Relaxed structures from a DFT study of the reaction As2(g) → As2* (adsorption of a growth species) on clean GaAs(001)-c(4×4)α

They can include metastable forms and reference structures, such as a clean host or a free molecule. Learned potentials proposed many of the starting structures, and made any amorphous part.

A slab (As35Ga27H12), relaxed in r2SCAN+rVV10 with the first 28 atoms held:
74
Lattice="11.2954 0 0 0 11.2954 0 0 0 25" pbc="T T F"
H 0.589 0.589 6
H 6.237 0.589 6
H 2.235 2.235 6
H 7.882 2.235 6
H 5.058 5.058 6
H 10.706 5.058 6
H 0.589 6.237 6
H 6.237 6.237 6
H 2.235 7.882 6
H 7.882 7.882 6
H 5.058 10.706 6
H 10.706 10.706 6
As 1.412 1.412 6.994
As 7.06 1.412 6.994
As 4.236 4.236 6.994
As 9.883 4.236 6.994
As 1.412 7.06 6.994
As 7.06 7.06 6.994
As 4.236 9.883 6.994
As 9.883 9.883 6.994
Ga 2.824 0 8.406
Ga 8.472 0 8.406
Ga 0 2.824 8.406
Ga 5.648 2.824 8.406
Ga 2.824 5.648 8.406
Ga 8.472 5.648 8.406
Ga 0 8.472 8.406
Ga 5.648 8.472 8.406
As 9.876 1.436 9.814
As 4.233 1.459 9.821
As 1.459 4.233 9.821
As 7.096 4.206 9.813
As 4.206 7.096 9.813
As 9.884 7.107 9.823
As 1.436 9.876 9.814
As 7.107 9.884 9.823
Ga 0.027 0.027 11.222
Ga 5.698 0.052 11.207
Ga 5.62 5.62 11.169
Ga 0.051 5.699 11.207
Ga 2.904 2.904 11.273
Ga 8.552 2.88 11.256
Ga 2.88 8.552 11.256
Ga 8.6 8.599 11.264
As 7.087 7.086 12.455
As 1.463 1.463 12.596
As 10.019 4.232 12.63
As 4.232 10.019 12.63
As 7.127 1.46 12.658
As 1.46 7.127 12.658
As 4.276 4.276 12.757
As 9.975 9.975 12.767
Ga 8.477 5.655 13.821
Ga 5.655 8.477 13.821
Ga 2.838 0.157 14.124
Ga 5.638 2.734 14.129
Ga 0.157 2.838 14.124
Ga 2.733 5.638 14.129
Ga 8.664 0.263 14.164
Ga 0.263 8.665 14.165
As 9.862 7.102 15.255
As 7.101 9.863 15.255
As 7.138 4.303 15.462
As 4.303 7.138 15.462
As 10.175 1.401 15.712
As 4.233 1.467 15.675
As 1.467 4.233 15.675
As 1.401 10.175 15.712
Ga 9.348 3.591 16.141
Ga 3.591 9.348 16.14
Ga 6.506 6.506 16.161
As 10.894 5.427 16.791
As 8.2 8.2 16.772
As 5.427 10.895 16.79

A slab (As37Ga27H12), relaxed in r2SCAN+rVV10 with the first 28 atoms held:
76
Lattice="11.2954 0 0 0 11.2954 0 0 0 25" pbc="T T F"
H 0.589 0.589 6
H 6.237 0.589 6
H 2.235 2.235 6
H 7.882 2.235 6
H 5.058 5.058 6
H 10.706 5.058 6
H 0.589 6.237 6
H 6.237 6.237 6
H 2.235 7.882 6
H 7.882 7.882 6
H 5.058 10.706 6
H 10.706 10.706 6
As 1.412 1.412 6.994
As 7.06 1.412 6.994
As 4.236 4.236 6.994
As 9.883 4.236 6.994
As 1.412 7.06 6.994
As 7.06 7.06 6.994
As 4.236 9.883 6.994
As 9.883 9.883 6.994
Ga 2.824 0 8.406
Ga 8.472 0 8.406
Ga 0 2.824 8.406
Ga 5.648 2.824 8.406
Ga 2.824 5.648 8.406
Ga 8.472 5.648 8.406
Ga 0 8.472 8.406
Ga 5.648 8.472 8.406
As 9.869 1.443 9.826
As 4.235 1.454 9.82
As 1.457 4.23 9.818
As 7.116 4.192 9.827
As 4.205 7.094 9.81
As 9.878 7.105 9.805
As 1.428 9.895 9.81
As 7.1 9.892 9.823
Ga 0.01 0.029 11.236
Ga 5.702 0.062 11.223
Ga 5.617 5.604 11.157
Ga 0.024 5.684 11.186
Ga 2.889 8.579 11.231
Ga 8.608 8.606 11.241
Ga 2.905 2.899 11.263
Ga 8.565 2.873 11.315
As 7.133 7.053 12.407
As 1.487 1.439 12.604
As 1.377 7.198 12.571
As 4.261 9.991 12.643
As 7.103 1.468 12.711
As 10.059 4.237 12.698
As 4.276 4.254 12.74
As 9.942 9.981 12.776
Ga 5.844 8.532 13.771
Ga 8.458 5.654 13.854
Ga 2.748 5.764 13.929
Ga 2.832 0.107 14.139
Ga 8.645 0.252 14.209
Ga 0.159 2.735 14.174
Ga 5.613 2.743 14.214
Ga 0.202 8.663 14.187
As 4.261 7.225 15.183
As 9.787 7.107 15.31
As 7.086 4.36 15.443
As 7.121 9.834 15.359
As 1.466 4.46 15.553
As 4.213 1.405 15.721
As 1.317 10.192 15.722
As 10.148 1.413 15.782
Ga 9.266 3.607 16.148
Ga 3.491 9.309 16.121
Ga 6.315 6.362 16.605
As 10.812 5.445 16.821
As 5.362 10.781 16.83
As 8.131 8.131 16.858
As 3.309 4.05 17.063
As 4.049 6.323 17.551

A slab (As37Ga27H12), relaxed in r2SCAN+rVV10 with the first 28 atoms held:
76
Lattice="11.2954 0 0 0 11.2954 0 0 0 25" pbc="T T F"
H 0.589 0.589 6
H 6.237 0.589 6
H 2.235 2.235 6
H 7.882 2.235 6
H 5.058 5.058 6
H 10.706 5.058 6
H 0.589 6.237 6
H 6.237 6.237 6
H 2.235 7.882 6
H 7.882 7.882 6
H 5.058 10.706 6
H 10.706 10.706 6
As 1.412 1.412 6.994
As 7.06 1.412 6.994
As 4.236 4.236 6.994
As 9.883 4.236 6.994
As 1.412 7.06 6.994
As 7.06 7.06 6.994
As 4.236 9.883 6.994
As 9.883 9.883 6.994
Ga 2.824 0 8.406
Ga 8.472 0 8.406
Ga 0 2.824 8.406
Ga 5.648 2.824 8.406
Ga 2.824 5.648 8.406
Ga 8.472 5.648 8.406
Ga 0 8.472 8.406
Ga 5.648 8.472 8.406
As 9.875 1.435 9.815
As 4.231 1.463 9.815
As 1.463 4.231 9.815
As 7.103 4.199 9.823
As 4.199 7.104 9.823
As 9.886 7.102 9.815
As 1.436 9.874 9.816
As 7.102 9.886 9.815
Ga 0.003 0.003 11.218
Ga 5.693 0.057 11.197
Ga 5.629 5.63 11.167
Ga 0.058 5.694 11.197
Ga 8.592 8.592 11.246
Ga 2.911 2.911 11.268
Ga 8.567 2.875 11.28
Ga 2.874 8.566 11.282
As 7.097 7.098 12.444
As 1.451 1.451 12.564
As 10.036 4.252 12.644
As 4.252 10.037 12.648
As 7.142 1.419 12.658
As 4.279 4.28 12.75
As 1.42 7.14 12.661
As 9.948 9.947 12.774
Ga 8.478 5.683 13.824
Ga 5.681 8.476 13.826
Ga 2.75 0.109 14.107
Ga 0.108 2.753 14.105
Ga 5.737 2.797 14.094
Ga 2.794 5.732 14.101
Ga 8.632 0.192 14.207
Ga 0.192 8.632 14.208
As 7.161 4.344 15.366
As 9.79 7.069 15.361
As 4.345 7.157 15.369
As 7.069 9.789 15.361
As 4.263 1.471 15.553
As 1.47 4.254 15.558
As 10.167 1.349 15.725
As 1.35 10.165 15.728
Ga 9.285 3.522 16.109
Ga 3.524 9.282 16.109
Ga 6.18 6.175 16.672
As 10.877 5.324 16.82
As 5.327 10.876 16.819
As 8.028 8.027 16.917
As 3.35 3.32 17.477
As 4.815 4.812 18.276

A slab (As37Ga27H12), relaxed in r2SCAN+rVV10 with the first 28 atoms held:
76
Lattice="11.2954 0 0 0 11.2954 0 0 0 25" pbc="T T F"
H 0.589 0.589 6
H 6.237 0.589 6
H 2.235 2.235 6
H 7.882 2.235 6
H 5.058 5.058 6
H 10.706 5.058 6
H 0.589 6.237 6
H 6.237 6.237 6
H 2.235 7.882 6
H 7.882 7.882 6
H 5.058 10.706 6
H 10.706 10.706 6
As 1.412 1.412 6.994
As 7.06 1.412 6.994
As 4.236 4.236 6.994
As 9.883 4.236 6.994
As 1.412 7.06 6.994
As 7.06 7.06 6.994
As 4.236 9.883 6.994
As 9.883 9.883 6.994
Ga 2.824 0 8.406
Ga 8.472 0 8.406
Ga 0 2.824 8.406
Ga 5.648 2.824 8.406
Ga 2.824 5.648 8.406
Ga 8.472 5.648 8.406
Ga 0 8.472 8.406
Ga 5.648 8.472 8.406
As 9.864 1.443 9.823
As 4.236 1.457 9.821
As 1.459 4.229 9.823
As 7.112 4.194 9.816
As 4.208 7.095 9.8
As 9.882 7.104 9.827
As 1.426 9.89 9.799
As 7.107 9.887 9.834
Ga 5.638 5.625 11.142
Ga 0.005 0.018 11.218
Ga 5.705 0.067 11.22
Ga 0.047 5.687 11.21
Ga 2.876 8.563 11.213
Ga 2.91 2.902 11.27
Ga 8.551 2.875 11.301
Ga 8.599 8.596 11.278
As 7.1 7.062 12.459
As 1.477 1.429 12.582
As 1.433 7.178 12.608
As 4.25 9.983 12.602
As 7.087 1.485 12.719
As 10.051 4.215 12.679
As 4.28 4.306 12.723
As 9.963 9.981 12.783
Ga 5.662 8.452 13.819
Ga 8.486 5.643 13.855
Ga 2.797 5.761 14.027
Ga 2.779 0.024 14.075
Ga 0.146 2.712 14.148
Ga 8.639 0.254 14.197
Ga 5.649 2.879 14.185
Ga 0.241 8.651 14.189
As 9.842 7.099 15.291
As 7.106 9.822 15.262
As 7.165 4.316 15.534
As 1.473 4.361 15.507
As 4.314 7.136 15.461
As 4.279 1.308 15.554
As 1.389 10.15 15.75
As 10.168 1.37 15.77
Ga 9.381 3.591 16.198
Ga 6.503 6.514 16.212
Ga 3.594 9.319 16.189
As 10.9 5.448 16.79
As 8.197 8.209 16.794
As 5.476 10.814 16.815
As 3.088 4.113 17.29
As 3.13 1.818 17.602

A slab (As37Ga27H12), relaxed in r2SCAN+rVV10 with the first 28 atoms held:
76
Lattice="11.2954 0 0 0 11.2954 0 0 0 25" pbc="T T F"
H 0.589 0.589 6
H 6.237 0.589 6
H 2.235 2.235 6
H 7.882 2.235 6
H 5.058 5.058 6
H 10.706 5.058 6
H 0.589 6.237 6
H 6.237 6.237 6
H 2.235 7.882 6
H 7.882 7.882 6
H 5.058 10.706 6
H 10.706 10.706 6
As 1.412 1.412 6.994
As 7.06 1.412 6.994
As 4.236 4.236 6.994
As 9.883 4.236 6.994
As 1.412 7.06 6.994
As 7.06 7.06 6.994
As 4.236 9.883 6.994
As 9.883 9.883 6.994
Ga 2.824 0 8.406
Ga 8.472 0 8.406
Ga 0 2.824 8.406
Ga 5.648 2.824 8.406
Ga 2.824 5.648 8.406
Ga 8.472 5.648 8.406
Ga 0 8.472 8.406
Ga 5.648 8.472 8.406
As 9.878 1.428 9.805
As 4.225 1.465 9.825
As 1.465 4.234 9.813
As 7.087 4.213 9.813
As 4.216 7.092 9.824
As 9.879 7.116 9.819
As 1.434 9.878 9.816
As 7.098 9.884 9.81
Ga 0.024 0.033 11.23
Ga 5.676 0.03 11.2
Ga 8.545 2.86 11.245
Ga 5.614 5.606 11.202
Ga 0.076 5.721 11.187
Ga 2.894 2.907 11.29
Ga 2.873 8.549 11.267
Ga 8.573 8.594 11.263
As 7.081 7.089 12.47
As 1.433 1.476 12.61
As 7.092 1.454 12.628
As 10.004 4.271 12.559
As 4.24 9.994 12.647
As 1.462 7.128 12.673
As 4.255 4.278 12.778
As 9.96 9.967 12.757
Ga 8.48 5.634 13.815
Ga 5.625 8.411 13.877
Ga 2.817 0.14 14.113
Ga 8.545 0.153 14.141
Ga 5.636 2.72 14.142
Ga 0.111 2.915 14.09
Ga 2.75 5.68 14.196
Ga 0.202 8.626 14.178
As 7.151 4.307 15.308
As 9.83 7.072 15.276
As 7.055 9.793 15.305
As 9.825 1.74 15.511
As 4.36 7.088 15.52
As 4.21 1.447 15.667
As 1.427 4.238 15.672
As 1.342 10.182 15.68
Ga 3.527 9.285 16.148
Ga 6.421 6.237 16.701
Ga 9.053 3.719 16.772
As 10.934 5.464 16.817
As 8.156 8.126 16.79
As 5.361 10.868 16.792
As 8.037 3.854 19.037
As 6.382 5.338 19.003

A slab (As37Ga27H12), relaxed in r2SCAN+rVV10 with the first 28 atoms held:
76
Lattice="11.2954 0 0 0 11.2954 0 0 0 25" pbc="T T F"
H 0.589 0.589 6
H 6.237 0.589 6
H 2.235 2.235 6
H 7.882 2.235 6
H 5.058 5.058 6
H 10.706 5.058 6
H 0.589 6.237 6
H 6.237 6.237 6
H 2.235 7.882 6
H 7.882 7.882 6
H 5.058 10.706 6
H 10.706 10.706 6
As 1.412 1.412 6.994
As 7.06 1.412 6.994
As 4.236 4.236 6.994
As 9.883 4.236 6.994
As 1.412 7.06 6.994
As 7.06 7.06 6.994
As 4.236 9.883 6.994
As 9.883 9.883 6.994
Ga 2.824 0 8.406
Ga 8.472 0 8.406
Ga 0 2.824 8.406
Ga 5.648 2.824 8.406
Ga 2.824 5.648 8.406
Ga 8.472 5.648 8.406
Ga 0 8.472 8.406
Ga 5.648 8.472 8.406
As 4.229 1.458 9.813
As 9.863 1.452 9.811
As 1.459 4.236 9.823
As 7.109 4.209 9.815
As 4.214 7.093 9.824
As 9.888 7.092 9.83
As 1.433 9.875 9.798
As 7.106 9.876 9.83
Ga 5.687 0.055 11.197
Ga 5.673 5.647 11.179
Ga 0.066 5.69 11.231
Ga 2.861 8.549 11.247
Ga 11.278 11.291 11.183
Ga 2.916 2.913 11.261
Ga 8.568 2.907 11.281
Ga 8.583 8.565 11.276
As 1.449 1.428 12.52
As 7.148 7.038 12.545
As 7.099 1.488 12.633
As 4.244 9.985 12.618
As 10.042 4.244 12.696
As 4.295 4.306 12.731
As 1.4 7.196 12.673
As 9.934 9.971 12.737
Ga 5.67 8.458 13.841
Ga 2.71 0.032 14.035
Ga 8.658 5.747 14.012
Ga 2.833 5.793 14.04
Ga 8.594 0.241 14.119
Ga 0.078 2.656 14.086
Ga 5.759 2.892 14.124
Ga 0.068 8.616 14.243
As 7.047 9.89 15.271
As 4.269 1.375 15.417
As 1.564 4.181 15.42
As 4.35 7.115 15.509
As 7.283 4.26 15.568
As 9.961 7.076 15.591
As 10.205 1.182 15.665
As 1.351 10.161 15.709
Ga 3.533 9.311 16.125
Ga 6.583 6.475 16.205
Ga 9.434 3.337 16.431
As 8.174 8.266 16.803
As 5.349 10.904 16.783
As 3.129 3.105 16.963
As 0.169 4.424 17.478
As 1.135 2.234 17.995

A slab (As37Ga27H12), relaxed in r2SCAN+rVV10 with the first 28 atoms held:
76
Lattice="11.2954 0 0 0 11.2954 0 0 0 25" pbc="T T F"
H 0.589 0.589 6
H 6.237 0.589 6
H 2.235 2.235 6
H 7.882 2.235 6
H 5.058 5.058 6
H 10.706 5.058 6
H 0.589 6.237 6
H 6.237 6.237 6
H 2.235 7.882 6
H 7.882 7.882 6
H 5.058 10.706 6
H 10.706 10.706 6
As 1.412 1.412 6.994
As 7.06 1.412 6.994
As 4.236 4.236 6.994
As 9.883 4.236 6.994
As 1.412 7.06 6.994
As 7.06 7.06 6.994
As 4.236 9.883 6.994
As 9.883 9.883 6.994
Ga 2.824 0 8.406
Ga 8.472 0 8.406
Ga 0 2.824 8.406
Ga 5.648 2.824 8.406
Ga 2.824 5.648 8.406
Ga 8.472 5.648 8.406
Ga 0 8.472 8.406
Ga 5.648 8.472 8.406
As 9.874 1.438 9.817
As 4.234 1.456 9.821
As 1.46 4.231 9.82
As 7.1 4.202 9.815
As 4.206 7.096 9.811
As 9.881 7.105 9.816
As 1.439 9.878 9.815
As 7.102 9.889 9.824
Ga 0.025 0.025 11.222
Ga 5.704 0.062 11.218
Ga 5.607 5.607 11.163
Ga 0.043 5.693 11.2
Ga 2.903 2.898 11.272
Ga 8.559 2.886 11.271
Ga 2.888 8.555 11.256
Ga 8.601 8.603 11.254
As 7.096 7.063 12.434
As 1.46 1.46 12.597
As 10.017 4.249 12.645
As 1.442 7.139 12.63
As 7.126 1.472 12.676
As 4.234 10.02 12.651
As 4.275 4.262 12.755
As 9.969 9.971 12.764
Ga 5.795 8.561 13.773
Ga 8.46 5.664 13.851
Ga 2.829 0.172 14.145
Ga 0.16 2.846 14.125
Ga 2.717 5.654 14.079
Ga 8.68 0.273 14.162
Ga 5.651 2.75 14.17
Ga 0.246 8.65 14.162
As 9.854 7.103 15.263
As 7.145 9.865 15.307
As 4.388 7.088 15.358
As 7.129 4.359 15.454
As 10.191 1.406 15.713
As 4.234 1.462 15.699
As 1.481 4.263 15.67
As 1.393 10.152 15.711
Ga 3.585 9.303 16.049
Ga 9.305 3.578 16.128
Ga 6.499 6.405 16.68
As 10.879 5.413 16.782
As 8.244 8.217 16.806
As 5.4 10.85 16.788
As 3.6 6.357 17.699
As 5.464 5.887 18.838

A slab (As37Ga27H12), relaxed in r2SCAN+rVV10 with the first 28 atoms held:
76
Lattice="11.2954 0 0 0 11.2954 0 0 0 25" pbc="T T F"
H 0.589 0.589 6
H 6.237 0.589 6
H 2.235 2.235 6
H 7.882 2.235 6
H 5.058 5.058 6
H 10.706 5.058 6
H 0.589 6.237 6
H 6.237 6.237 6
H 2.235 7.882 6
H 7.882 7.882 6
H 5.058 10.706 6
H 10.706 10.706 6
As 1.412 1.412 6.994
As 7.06 1.412 6.994
As 4.236 4.236 6.994
As 9.883 4.236 6.994
As 1.412 7.06 6.994
As 7.06 7.06 6.994
As 4.236 9.883 6.994
As 9.883 9.883 6.994
Ga 2.824 0 8.406
Ga 8.472 0 8.406
Ga 0 2.824 8.406
Ga 5.648 2.824 8.406
Ga 2.824 5.648 8.406
Ga 8.472 5.648 8.406
Ga 0 8.472 8.406
Ga 5.648 8.472 8.406
As 9.874 1.443 9.806
As 4.234 1.462 9.813
As 1.467 4.238 9.832
As 7.081 4.213 9.804
As 4.204 7.1 9.827
As 9.883 7.108 9.81
As 1.443 9.862 9.818
As 7.1 9.882 9.832
Ga 0.037 0.038 11.194
Ga 5.676 0.051 11.211
Ga 8.521 2.873 11.234
Ga 5.634 5.637 11.185
Ga 0.057 5.723 11.197
Ga 2.943 2.925 11.276
Ga 2.874 8.541 11.294
Ga 8.578 8.562 11.262
As 7.09 7.065 12.515
As 1.487 1.476 12.56
As 9.935 4.308 12.56
As 7.124 1.443 12.651
As 1.466 7.091 12.723
As 10.014 9.924 12.7
As 4.207 10.038 12.659
As 4.362 4.245 12.791
Ga 5.621 8.469 13.833
Ga 0.035 2.856 13.908
Ga 8.475 5.644 13.949
Ga 8.581 0.054 14.066
Ga 2.823 0.217 14.159
Ga 5.751 2.74 14.234
Ga 2.888 5.657 14.152
Ga 0.252 8.676 14.193
As 9.743 1.77 15.313
As 9.835 7.19 15.284
As 7.03 9.84 15.298
As 1.247 4.282 15.479
As 4.286 7.187 15.534
As 4.231 1.519 15.716
As 7.254 4.311 15.666
As 1.34 10.256 15.718
Ga 6.487 6.502 16.243
Ga 3.521 9.408 16.163
As 11.079 5.731 16.819
As 8.165 8.238 16.812
As 5.389 10.922 16.816
Ga 9.409 3.833 16.855
As 1.521 2.832 17.397
As 10.623 1.833 17.613

A slab (As37Ga27H12), relaxed in r2SCAN+rVV10 with the first 28 atoms held:
76
Lattice="11.2954 0 0 0 11.2954 0 0 0 25" pbc="T T F"
H 0.589 0.589 6
H 6.237 0.589 6
H 2.235 2.235 6
H 7.882 2.235 6
H 5.058 5.058 6
H 10.706 5.058 6
H 0.589 6.237 6
H 6.237 6.237 6
H 2.235 7.882 6
H 7.882 7.882 6
H 5.058 10.706 6
H 10.706 10.706 6
As 1.412 1.412 6.994
As 7.06 1.412 6.994
As 4.236 4.236 6.994
As 9.883 4.236 6.994
As 1.412 7.06 6.994
As 7.06 7.06 6.994
As 4.236 9.883 6.994
As 9.883 9.883 6.994
Ga 2.824 0 8.406
Ga 8.472 0 8.406
Ga 0 2.824 8.406
Ga 5.648 2.824 8.406
Ga 2.824 5.648 8.406
Ga 8.472 5.648 8.406
Ga 0 8.472 8.406
Ga 5.648 8.472 8.406
As 9.862 1.443 9.818
As 4.238 1.467 9.831
As 1.461 4.234 9.814
As 7.099 4.204 9.827
As 4.213 7.081 9.804
As 9.882 7.1 9.832
As 1.443 9.873 9.807
As 7.109 9.883 9.81
Ga 0.038 0.036 11.194
Ga 5.724 0.057 11.197
Ga 5.637 5.635 11.185
Ga 0.051 5.677 11.212
Ga 2.873 8.521 11.234
Ga 2.924 2.943 11.276
Ga 8.541 2.874 11.293
Ga 8.561 8.577 11.262
As 7.064 7.091 12.517
As 1.475 1.486 12.558
As 4.309 9.935 12.56
As 7.091 1.466 12.722
As 10.037 4.208 12.659
As 1.443 7.125 12.653
As 9.922 10.014 12.7
As 4.245 4.363 12.789
Ga 8.469 5.62 13.833
Ga 2.854 0.033 13.907
Ga 5.645 8.477 13.952
Ga 5.658 2.889 14.15
Ga 0.052 8.583 14.068
Ga 8.673 0.251 14.195
Ga 0.216 2.823 14.157
Ga 2.742 5.752 14.235
As 9.841 7.028 15.298
As 1.775 9.738 15.314
As 7.189 9.837 15.29
As 4.28 1.248 15.474
As 7.186 4.285 15.535
As 10.256 1.339 15.716
As 1.52 4.229 15.713
As 4.311 7.255 15.666
Ga 9.408 3.519 16.162
Ga 6.501 6.487 16.244
As 10.924 5.386 16.815
As 8.24 8.162 16.814
As 5.729 11.089 16.822
Ga 3.835 9.408 16.869
As 2.842 1.517 17.401
As 1.827 10.627 17.61
